Relaxed crystal structures

SrAlGeH (P3m1), relaxed in r2SCANh:
{"group": "P3m1", "cell": {"a": 4.238, "c": 4.976}, "sites": [["Sr", "1a", 0, 0, 0], ["Al", "1c", "2/3", "1/3", 0.5427], ["Ge", "1b", "1/3", "2/3", 0.4417], ["H", "1c", "2/3", "1/3", 0.8899]]}

SrGaGeH (P3m1), relaxed in r2SCANh:
{"group": "P3m1", "cell": {"a": 4.211, "c": 4.974}, "sites": [["Sr", "1a", 0, 0, 0], ["Ga", "1c", "2/3", "1/3", 0.5547], ["Ge", "1b", "1/3", "2/3", 0.4372], ["H", "1c", "2/3", "1/3", 0.9008]]}

SrInGeH (P3m1), relaxed in r2SCANh:
{"group": "P3m1", "cell": {"a": 4.43, "c": 5.137}, "sites": [["Sr", "1a", 0, 0, 0], ["In", "1c", "2/3", "1/3", 0.5344], ["Ge", "1b", "1/3", "2/3", 0.3964], ["H", "1c", "2/3", "1/3", 0.9093]]}

Sr3PbH2 (Cmcm), relaxed in r2SCANh:
{"group": "Cmcm", "cell": {"a": 9.571, "b": 12.379, "c": 5.567}, "sites": [["Sr", "4c", 0, 0.109, 0.25], ["Sr", "8g", 0.2979, 0.8862, 0.25], ["Pb", "4c", 0, 0.6971, 0.25], ["H", "8e", 0.1527, 0, 0]]}

Sr3GeH2 (Cmcm), relaxed in r2SCANh:
{"group": "Cmcm", "cell": {"a": 9.394, "b": 12.464, "c": 5.217}, "sites": [["Sr", "4c", 0, 0.11, 0.25], ["Sr", "8g", 0.3012, 0.8777, 0.25], ["Ge", "4c", 0, 0.7109, 0.25], ["H", "8e", 0.1595, 0, 0]]}

SrAlPbH (P3m1), relaxed in r2SCAN:
{"group": "P3m1", "cell": {"a": 4.547, "c": 5.163}, "sites": [["Sr", "1a", 0, 0, 0], ["Al", "1c", "2/3", "1/3", 0.5823], ["Pb", "1b", "1/3", "2/3", 0.4376], ["H", "1c", "2/3", "1/3", 0.9145]]}

SrAlPbH (P3m1), relaxed in r2SCANh:
{"group": "P3m1", "cell": {"a": 4.54, "c": 5.14}, "sites": [["Sr", "1a", 0, 0, 0], ["Al", "1c", "2/3", "1/3", 0.581], ["Pb", "1b", "1/3", "2/3", 0.4386], ["H", "1c", "2/3", "1/3", 0.914]]}

SrZnSbH (P4/nmm), relaxed in r2SCAN:
{"group": "P4/nmm", "origin": 2, "cell": {"a": 4.33, "c": 9.163}, "sites": [["Sr", "2c", 0.25, 0.25, 0.1385], ["Zn", "2b", 0.75, 0.25, 0.5], ["Sb", "2c", 0.25, 0.25, 0.6826], ["H", "2a", 0.75, 0.25, 0]]}

Sr2CaGeH2 (Cmcm), relaxed in r2SCANh:
{"group": "Cmcm", "cell": {"a": 9.269, "b": 12.05, "c": 5.115}, "sites": [["Ca", "4c", 0, 0.1022, 0.25], ["Sr", "8g", 0.2991, 0.8755, 0.25], ["Ge", "4c", 0, 0.7154, 0.25], ["H", "8e", 0.1497, 0, 0]]}

SrZnBiH (P3m1), relaxed in r2SCAN:
{"group": "P3m1", "cell": {"a": 4.531, "c": 5.066}, "sites": [["Sr", "1a", 0, 0, 0], ["Zn", "1c", "2/3", "1/3", 0.6084], ["Bi", "1b", "1/3", "2/3", 0.4535], ["H", "1c", "2/3", "1/3", 0.9406]]}

SrCdBiH (P3m1), relaxed in r2SCAN:
{"group": "P3m1", "cell": {"a": 4.741, "c": 5.185}, "sites": [["Sr", "1a", 0, 0, 0], ["Cd", "1c", "2/3", "1/3", 0.5878], ["Bi", "1b", "1/3", "2/3", 0.4164], ["H", "1c", "2/3", "1/3", 0.9497]]}

SrCdAsH (R-3m), relaxed in r2SCANh:
{"group": "R-3m", "cell": {"a": 4.406, "c": 32.416}, "sites": [["Sr", "6c", 0, 0, 0.3844], ["Cd", "6c", 0, 0, 0.1971], ["As", "6c", 0, 0, 0.1092], ["H", "6c", 0, 0, 0.3079]]}

SrCdBiH (R-3m), relaxed in r2SCANh:
{"group": "R-3m", "cell": {"a": 4.719, "c": 34.06}, "sites": [["Sr", "6c", 0, 0, 0.3809], ["Cd", "6c", 0, 0, 0.1962], ["Bi", "6c", 0, 0, 0.1066], ["H", "6c", 0, 0, 0.3092]]}

SrHgSbH (P3m1), relaxed in r2SCANh:
{"group": "P3m1", "cell": {"a": 4.635, "c": 5.13}, "sites": [["Sr", "1a", 0, 0, 0], ["Hg", "1c", "2/3", "1/3", 0.5895], ["Sb", "1b", "1/3", "2/3", 0.4184], ["H", "1c", "2/3", "1/3", 0.9512]]}

SrAlPbH (P-3m1), relaxed in r2SCANh:
{"group": "P-3m1", "cell": {"a": 4.535, "c": 10.421}, "sites": [["Sr", "1a", 0, 0, 0], ["Sr", "1b", 0, 0, 0.5], ["Pb", "2d", "1/3", "2/3", 0.2094], ["Al", "2d", "2/3", "1/3", 0.2828], ["H", "2d", "2/3", "1/3", 0.4462]]}

SrAlPbH (P4/nmm), relaxed in r2SCANh:
{"group": "P4/nmm", "origin": 2, "cell": {"a": 4.374, "c": 9.404}, "sites": [["Sr", "2c", 0.25, 0.25, 0.1322], ["Al", "2b", 0.75, 0.25, 0.5], ["Pb", "2c", 0.25, 0.25, 0.6937], ["H", "2a", 0.75, 0.25, 0]]}

SrAlPbH (R-3m), relaxed in r2SCANh:
{"group": "R-3m", "cell": {"a": 4.54, "c": 33.058}, "sites": [["Sr", "3a", 0, 0, 0], ["Sr", "3b", 0, 0, 0.5], ["Pb", "6c", 0, 0, 0.399], ["Al", "6c", 0, 0, 0.7582], ["H", "6c", 0, 0, 0.8113]]}
